Relaxed structures: GaN/In0.125Al0.875N on ZnO(10−10)

Each layer is strained to the substrate's lattice, and an alloy is one quasirandom cell.

A superlattice of the two layers (Al28Ga32In4N64), relaxed in r2SCAN:
128
Lattice="10.428 0 0 0 6.456 0 0 0 21.705" pbc="T T T"
N 5.881 1.61 0.848
N 5.881 4.846 0.848
N 0.657 1.594 0.924
Ga 3.9 1.581 0.931
Ga 9.122 1.606 0.899
N 0.657 4.862 0.924
Ga 3.9 4.875 0.931
Ga 9.122 4.85 0.899
Ga 1.301 0 1.842
Ga 6.509 0 1.794
N 8.471 0 1.809
Ga 1.295 3.228 1.802
N 3.271 3.228 1.798
Ga 6.508 3.228 1.78
N 8.477 3.228 1.792
N 3.267 0 1.867
N 5.877 0 3.643
Ga 9.119 0 3.65
N 0.66 3.228 3.648
Ga 3.908 3.228 3.647
N 5.873 3.228 3.632
Ga 9.122 3.228 3.639
N 0.652 0 3.669
Ga 3.916 0 3.681
Ga 6.519 1.616 4.546
N 8.48 1.617 4.548
Ga 6.519 4.84 4.546
N 8.48 4.839 4.548
Ga 1.3 1.614 4.552
N 3.266 1.619 4.558
Ga 1.3 4.842 4.552
N 3.265 4.837 4.558
N 0.657 1.608 6.388
Ga 3.912 1.613 6.394
N 5.876 1.612 6.391
Ga 9.123 1.613 6.392
N 0.657 4.848 6.388
Ga 3.912 4.843 6.394
N 5.876 4.844 6.391
Ga 9.123 4.843 6.392
Ga 1.302 0 7.298
N 3.267 0 7.301
Ga 6.519 0 7.302
N 8.484 0 7.305
Ga 1.304 3.228 7.261
N 3.268 3.228 7.279
Ga 6.52 3.228 7.292
N 8.479 3.228 7.291
N 0.671 0 9.149
Ga 3.902 0 9.149
N 5.873 0 9.148
N 0.656 3.228 9.076
Ga 3.912 3.228 9.111
N 5.878 3.228 9.135
Ga 9.122 3.228 9.133
Ga 9.125 0 9.154
N 3.283 1.635 10.047
Ga 6.521 1.618 10.047
Ga 1.301 1.65 10.01
Ga 1.301 4.806 10.01
N 3.283 4.821 10.047
Ga 6.521 4.837 10.047
N 8.485 1.619 10.062
N 8.484 4.837 10.062
Al 3.956 1.649 11.814
N 0.553 1.773 11.803
N 0.553 4.683 11.803
Al 3.956 4.807 11.814
N 5.886 1.625 11.914
Al 9.082 1.648 11.855
N 5.886 4.831 11.914
Al 9.082 4.807 11.855
N 3.41 0 12.515
In 1.278 0 12.68
Al 6.567 0 12.728
N 8.513 0 12.708
Al 1.285 3.228 12.739
N 3.265 3.228 12.723
N 8.435 3.228 12.749
Al 6.509 3.228 12.772
In 3.965 0 14.548
Al 9.115 3.228 14.538
N 6.114 0 14.565
Al 9.076 0 14.554
N 0.63 3.228 14.55
Al 3.871 3.228 14.555
N 5.851 3.228 14.574
N 0.583 0 14.679
Al 1.237 1.616 15.443
Al 6.566 1.635 15.431
N 8.484 1.634 15.409
Al 1.237 4.84 15.443
Al 6.566 4.821 15.431
N 8.484 4.822 15.409
N 3.17 1.731 15.48
N 3.17 4.725 15.48
N 0.559 1.484 17.19
Al 3.941 1.612 17.206
N 5.896 1.608 17.224
Al 9.083 1.591 17.216
Al 3.941 4.844 17.206
N 5.896 4.848 17.224
Al 9.083 4.864 17.216
N 0.559 4.972 17.19
N 3.423 3.228 17.978
Al 1.274 0 18.104
N 3.267 0 18.081
Al 6.502 0 18.102
N 8.433 0 18.092
In 1.286 3.228 18.128
Al 6.558 3.228 18.084
N 8.51 3.228 18.081
N 0.619 0 19.913
Al 3.879 0 19.907
N 5.849 0 19.91
Al 9.115 0 19.879
N 6.118 3.228 19.926
Al 9.071 3.228 19.929
In 3.977 3.228 20
N 0.573 3.228 20.138
N 8.477 1.585 20.744
N 8.477 4.871 20.744
N 3.151 1.469 20.838
Al 1.239 1.577 20.843
Al 6.565 1.585 20.778
Al 1.239 4.879 20.843
Al 6.565 4.871 20.778
N 3.151 4.987 20.838
